Relaxed structures: Ag3CuF8

In Ag3CuF8, one Cu atom in 4 was replaced by Zn, Cd or Au. All runs used one cell of 48 atoms, in which the atoms and the lattice relaxed.

Zn substituting for Cu in Ag3CuF8 (R-3m), 1 in 4, spin-polarized, relaxed in r2SCAN:
{"group": "R-3m", "cell": {"a": 14.901, "c": 9.47}, "sites": [["Ag", "18g", 0, 0.2487, 0.5], ["Ag", "18h", 0.0835, 0.1669, 0.1662], ["Cu", "9d", 0, 0.5, 0.5], ["F", "6c", 0, 0, 0.1414], ["F", "18h", 0.0009, 0.5005, 0.8578], ["F", "18h", 0.0657, 0.1313, 0.3848], ["F", "18h", 0.1048, 0.2097, 0.9467], ["F", "36i", 0.0442, 0.2727, 0.7217], ["Zn", "3b", 0, 0, 0.5]]}

Zn substituting for Cu in Ag3CuF8 (R-3m), 1 in 4, spin-polarized, relaxed in PBEsol (doubtful):
{"group": "R-3m", "cell": {"a": 14.908, "c": 9.403}, "sites": [["Ag", "18g", 0, 0.2489, 0.5], ["Ag", "18h", 0.0831, 0.1661, 0.1661], ["Cu", "9d", 0, 0.5, 0.5], ["F", "6c", 0, 0, 0.1433], ["F", "18h", 0.003, 0.5015, 0.8573], ["F", "18h", 0.0652, 0.1305, 0.3835], ["F", "18h", 0.1039, 0.2079, 0.9514], ["F", "36i", 0.0442, 0.2727, 0.7181], ["Zn", "3b", 0, 0, 0.5]]}

Zn substituting for Cu in Ag3CuF8 (R-3m), 1 in 4, spin-polarized, relaxed in r2SCAN+rVV10:
{"group": "R-3m", "cell": {"a": 14.812, "c": 9.44}, "sites": [["Ag", "18g", 0, 0.2488, 0.5], ["Ag", "18h", 0.0834, 0.1668, 0.1662], ["Cu", "9d", 0, 0.5, 0.5], ["F", "6c", 0, 0, 0.1409], ["F", "18h", 0.0009, 0.5005, 0.8582], ["F", "18h", 0.0659, 0.1318, 0.3851], ["F", "18h", 0.1045, 0.209, 0.9465], ["F", "36i", 0.0437, 0.2726, 0.7219], ["Zn", "3b", 0, 0, 0.5]]}

Cd substituting for Cu in Ag3CuF8 (R-3m), 1 in 4, spin-polarized, relaxed in r2SCAN:
{"group": "R-3m", "cell": {"a": 14.996, "c": 9.527}, "sites": [["Ag", "18g", 0, 0.2518, 0.5], ["Ag", "18h", 0.0841, 0.1682, 0.1613], ["Cd", "3b", 0, 0, 0.5], ["Cu", "9d", 0, 0.5, 0.5], ["F", "6c", 0, 0, 0.1454], ["F", "18h", 0.0027, 0.5013, 0.8546], ["F", "18h", 0.0719, 0.1437, 0.3784], ["F", "18h", 0.1041, 0.2082, 0.9432], ["F", "36i", 0.0456, 0.2751, 0.7211]]}

Cd substituting for Cu in Ag3CuF8 (R-3m), 1 in 4, spin-polarized, relaxed in PBEsol (doubtful):
{"group": "R-3m", "cell": {"a": 14.999, "c": 9.462}, "sites": [["Ag", "18g", 0, 0.2514, 0.5], ["Ag", "18h", 0.0835, 0.1671, 0.1613], ["Cd", "3b", 0, 0, 0.5], ["Cu", "9d", 0, 0.5, 0.5], ["F", "6c", 0, 0, 0.1463], ["F", "18h", 0.0048, 0.5024, 0.8544], ["F", "18h", 0.0714, 0.1428, 0.3773], ["F", "18h", 0.1029, 0.2058, 0.9481], ["F", "36i", 0.046, 0.2754, 0.7177]]}

Cd substituting for Cu in Ag3CuF8 (R-3m), 1 in 4, spin-polarized, relaxed in r2SCAN+rVV10:
{"group": "R-3m", "cell": {"a": 14.906, "c": 9.494}, "sites": [["Ag", "18g", 0, 0.2518, 0.5], ["Ag", "18h", 0.084, 0.168, 0.1613], ["Cd", "3b", 0, 0, 0.5], ["Cu", "9d", 0, 0.5, 0.5], ["F", "6c", 0, 0, 0.1451], ["F", "18h", 0.0025, 0.5013, 0.8549], ["F", "18h", 0.0721, 0.1443, 0.379], ["F", "18h", 0.1038, 0.2076, 0.9428], ["F", "36i", 0.0452, 0.2749, 0.7213]]}

Au substituting for Cu in Ag3CuF8 (R-3m), 1 in 4, spin-polarized, relaxed in r2SCAN:
{"group": "R-3m", "cell": {"a": 14.939, "c": 9.639}, "sites": [["Ag", "18g", 0, 0.2549, 0.5], ["Ag", "18h", 0.0841, 0.1682, 0.16], ["Au", "3b", 0, 0, 0.5], ["Cu", "9d", 0, 0.5, 0.5], ["F", "6c", 0, 0, 0.1435], ["F", "18h", 0.0003, 0.5002, 0.8564], ["F", "18h", 0.0662, 0.1323, 0.3797], ["F", "18h", 0.1046, 0.2091, 0.9403], ["F", "36i", 0.0452, 0.2743, 0.7208]]}

Au substituting for Cu in Ag3CuF8 (R-3m), 1 in 4, spin-polarized, relaxed in PBEsol:
{"group": "R-3m", "cell": {"a": 14.954, "c": 9.561}, "sites": [["Ag", "18g", 0, 0.2554, 0.5], ["Ag", "18h", 0.0841, 0.1683, 0.1592], ["Au", "3b", 0, 0, 0.5], ["Cu", "9d", 0, 0.5, 0.5], ["F", "6c", 0, 0, 0.1424], ["F", "18h", 0.0007, 0.5003, 0.1435], ["F", "18h", 0.0645, 0.129, 0.3763], ["F", "18h", 0.1046, 0.2091, 0.9421], ["F", "36i", 0.0444, 0.2739, 0.7159]]}

Au substituting for Cu in Ag3CuF8 (R-3m), 1 in 4, spin-polarized, relaxed in r2SCAN+rVV10:
{"group": "R-3m", "cell": {"a": 14.851, "c": 9.602}, "sites": [["Ag", "18g", 0, 0.2546, 0.5], ["Ag", "18h", 0.0841, 0.1683, 0.1601], ["Au", "3b", 0, 0, 0.5], ["Cu", "9d", 0, 0.5, 0.5], ["F", "6c", 0, 0, 0.1435], ["F", "18h", 0.0001, 0.5, 0.8569], ["F", "18h", 0.0667, 0.1333, 0.3801], ["F", "18h", 0.1044, 0.2087, 0.9402], ["F", "36i", 0.0447, 0.2739, 0.7208]]}
